Relaxed surfaces of TiInB (Cmcm)

Miller indices refer to the conventional cell with roughly a = 3.3 Å, b = 17.3 Å, c = 3.1 Å. A slab's termination, or an adsorbate's site, needn't be the most stable one. Unless it was free, the lattice is the bulk crystal's, which may come from another functional.

A (010) slab (4 B, 4 In and 4 Ti atoms), relaxed in r2SCAN with the first 4 atoms held:
12
Lattice="3.0217 0 0 0 3.2338 0 0 0 30.5859" pbc="T T F"
Ti 0.755 1.617 11.822
In 2.266 0 13.832
In 0.755 1.617 16.754
Ti 2.266 0 18.764
In 0.755 0 7.451
Ti 2.266 1.617 9.382
B 0.755 0 10.188
B 2.266 0 10.991
B 0.755 1.617 19.595
B 2.266 1.617 20.398
Ti 0.755 0 21.204
In 2.266 1.617 23.134
